Relaxed structures: In0.75Ga0.25As/In0.125Al0.6875Ga0.1875As0.625Sb0.375 on InP(001)

Each layer is strained to the substrate's lattice, and an alloy is one quasirandom cell.

Bulk In0.125Al0.6875Ga0.1875As0.625Sb0.375, strained in its (001) plane (11 Al, 10 As, 3 Ga, 2 In and 6 Sb atoms), relaxed in r2SCAN+rVV10:
32
Lattice="8.3226 0 0 0 8.3226 0 0 0 11.7966" pbc="T T T"
Al 4.147 4.139 0.554
Al 4.053 0.019 0.669
Al 0.004 4.127 0.747
Ga 0.126 0.036 0.857
Sb 6.215 0.091 2.2
Sb 6.188 4.053 2.213
As 2.138 0.004 2.272
Sb 2.125 4.175 2.273
Al 2.103 1.975 3.767
Al 2.097 6.365 3.783
Al 6.23 2.064 3.894
In 6.235 6.242 3.876
As 4.139 2.045 5.202
As 0.029 2.052 5.194
As 0.13 6.278 5.298
As 4.032 6.276 5.298
Al 4.059 4.138 6.538
Al 4.151 0.022 6.634
Al 0.114 4.137 6.581
Ga 0.005 0.032 6.678
As 6.202 0.006 8.048
As 2.11 0.101 7.993
As 2.112 4.048 7.995
Sb 6.221 4.172 8.067
Al 2.178 2.067 9.444
In 2.154 6.241 9.443
Al 6.132 1.963 9.553
Ga 6.149 6.362 9.554
Sb 0.04 2.036 10.979
As 4.108 2.039 10.981
As 4.206 6.278 11.072
Sb 8.264 6.289 11.087

A superlattice of the two layers (17 Al, 39 As, 9 Ga, 22 In and 9 Sb atoms), relaxed in r2SCAN:
96
Lattice="8.3226 0 0 0 8.3226 0 0 0 35.9188" pbc="T T T"
In 4.136 0.013 0.748
In 0.055 4.15 0.726
Ga 4.108 4.155 0.719
In 0.034 0.018 0.758
As 6.134 4.168 2.128
As 2.195 4.156 2.25
As 2.098 0.001 2.346
As 6.234 -0.001 2.267
In 6.178 2.119 3.774
In 6.185 6.209 3.787
In 2.146 2.102 3.857
In 2.149 6.218 3.874
As 8.301 2.098 5.277
As 8.296 6.23 5.313
As 4.187 2.086 5.485
As 4.206 6.239 5.517
Ga 4.189 0.02 6.867
In 8.29 0.021 6.851
Ga 4.188 4.144 6.864
In 8.293 4.145 6.858
As 2.185 0.001 8.276
As 2.179 4.161 8.251
As 6.131 0.097 8.375
As 6.141 4.07 8.35
In 2.135 2.098 9.835
Ga 6.175 2.102 9.825
In 2.151 6.224 9.834
In 6.184 6.23 9.829
As 8.213 2.087 11.205
As 0 6.24 11.3
As 4.261 2.176 11.385
As 4.175 6.143 11.48
In 8.29 0.027 12.82
In 8.285 4.138 12.837
In 4.188 0.022 12.883
Ga 4.204 4.139 12.89
As 2.167 4.139 14.273
As 2.06 0.01 14.366
As 6.257 0.002 14.447
As 6.159 4.155 14.394
In 2.092 2.1 15.897
In 2.091 6.212 15.882
In 6.228 2.079 16.004
In 6.229 6.24 15.995
As 0.049 2.077 17.517
As 4.108 2.063 17.55
As 0.042 6.242 17.521
As 4.114 6.254 17.55
Al 0.04 4.155 18.835
Ga 0.108 0.002 18.903
Al 4.036 0 18.916
Al 4.112 4.155 18.856
Sb 6.248 0.062 20.344
Sb 6.247 4.075 20.359
As 2.072 8.319 20.424
Sb 2.064 4.173 20.492
Al 2.07 1.958 21.933
Al 6.258 2.062 22.014
In 6.262 6.236 22.047
Al 2.065 6.373 21.956
As 4.149 2.039 23.314
As 0.018 2.047 23.365
As 4.034 6.279 23.43
As 0.13 6.28 23.489
Al 0.113 4.132 24.743
Al 4.064 4.133 24.665
Ga 0 0.037 24.843
Al 4.157 0.025 24.762
As 2.119 0.103 26.125
As 2.123 4.045 26.133
As 6.195 0.007 26.186
Sb 6.217 4.17 26.211
Al 2.184 2.062 27.574
In 2.154 6.245 27.577
Al 6.133 1.957 27.687
Ga 6.149 6.369 27.689
Sb 0.045 2.021 29.106
As 4.111 2.033 29.101
As 4.208 6.286 29.197
Sb 8.263 6.306 29.225
Al 4.158 4.137 30.444
Al 4.055 0.023 30.592
Al 0.004 4.125 30.644
Ga 0.134 0.044 30.818
Sb 6.196 0.109 32.14
Sb 6.188 4.04 32.098
Sb 2.137 4.172 32.136
As 2.169 0.008 32.224
Al 2.127 2.02 33.678
Al 2.128 6.318 33.682
Al 6.206 2.094 33.827
In 6.211 6.221 33.758
As 0.041 2.068 35.035
As 0.13 6.262 35.103
As 4.125 2.165 35.158
As 4.043 6.162 35.216
